Relaxed crystal structures

LaNiIrAs2 (P4/nmm), relaxed in r2SCAN:
{"group": "P4/nmm", "origin": 2, "cell": {"a": 4.338, "c": 9.643}, "sites": [["La", "2c", 0.25, 0.25, 0.2443], ["Ni", "2a", 0.75, 0.25, 0], ["Ir", "2c", 0.25, 0.25, 0.6188], ["As", "2b", 0.75, 0.25, 0.5], ["As", "2c", 0.25, 0.25, 0.8787]]}

RuRhAs (P4/nmm), relaxed in r2SCAN:
{"group": "P4/nmm", "origin": 2, "cell": {"a": 4.026, "c": 5.707}, "sites": [["Ru", "2a", 0.75, 0.25, 0], ["Rh", "2b", 0.75, 0.25, 0.5], ["As", "2c", 0.25, 0.25, 0.2443]]}

PaTiAs (P4/nmm), relaxed in r2SCAN:
{"group": "P4/nmm", "origin": 2, "cell": {"a": 3.992, "c": 7.639}, "sites": [["Ti", "2a", 0.75, 0.25, 0], ["As", "2c", 0.25, 0.25, 0.241], ["Pa", "2c", 0.25, 0.25, 0.6463]]}

PaCuAs2 (P4/nmm), relaxed in r2SCAN:
{"group": "P4/nmm", "origin": 2, "cell": {"a": 4.017, "c": 9.335}, "sites": [["Pa", "2c", 0.25, 0.25, 0.2329], ["Cu", "2b", 0.75, 0.25, 0.5], ["As", "2a", 0.75, 0.25, 0], ["As", "2c", 0.25, 0.25, 0.6636]]}

PaZrAs2 (P4/nmm), relaxed in r2SCAN:
{"group": "P4/nmm", "origin": 2, "cell": {"a": 3.997, "c": 11.196}, "sites": [["Pa", "2c", 0.25, 0.25, 0.1255], ["As", "2c", 0.25, 0.25, 0.3781], ["Zr", "2c", 0.25, 0.25, 0.6181], ["As", "2c", 0.25, 0.25, 0.8641]]}

LuPaAs2 (P4/nmm), relaxed in r2SCAN:
{"group": "P4/nmm", "origin": 2, "cell": {"a": 4.055, "c": 11.449}, "sites": [["Pa", "2c", 0.25, 0.25, 0.1235], ["As", "2c", 0.25, 0.25, 0.3757], ["Lu", "2c", 0.25, 0.25, 0.621], ["As", "2c", 0.25, 0.25, 0.8677]]}

Pa2As3 (P4/nmm), relaxed in r2SCAN:
{"group": "P4/nmm", "origin": 2, "cell": {"a": 4.041, "c": 13.963}, "sites": [["As", "2a", 0.75, 0.25, 0], ["Pa", "2c", 0.25, 0.25, 0.1619], ["As", "2c", 0.25, 0.25, 0.3815], ["Pa", "2c", 0.25, 0.25, 0.5942], ["As", "2c", 0.25, 0.25, 0.7962]]}

PaAs2 (P4/nmm), relaxed in PBEsol:
{"group": "P4/nmm", "origin": 2, "cell": {"a": 3.973, "c": 8.004}, "sites": [["Pa", "2c", 0.25, 0.25, 0.2806], ["As", "2a", 0.75, 0.25, 0], ["As", "2c", 0.25, 0.25, 0.6423]]}

Pa2GeAs2 (P4/nmm), relaxed in PBEsol:
{"group": "P4/nmm", "origin": 2, "cell": {"a": 3.998, "c": 13.754}, "sites": [["Ge", "2a", 0.75, 0.25, 0], ["Pa", "2c", 0.25, 0.25, 0.1698], ["As", "2c", 0.25, 0.25, 0.3845], ["Pa", "2c", 0.25, 0.25, 0.597], ["As", "2c", 0.25, 0.25, 0.8017]]}

Pa2GeAs2 (P4/nmm), relaxed in r2SCAN:
{"group": "P4/nmm", "origin": 2, "cell": {"a": 4.025, "c": 14.076}, "sites": [["Ge", "2a", 0.75, 0.25, 0], ["Pa", "2c", 0.25, 0.25, 0.1668], ["As", "2c", 0.25, 0.25, 0.3833], ["Pa", "2c", 0.25, 0.25, 0.595], ["As", "2c", 0.25, 0.25, 0.7962]]}
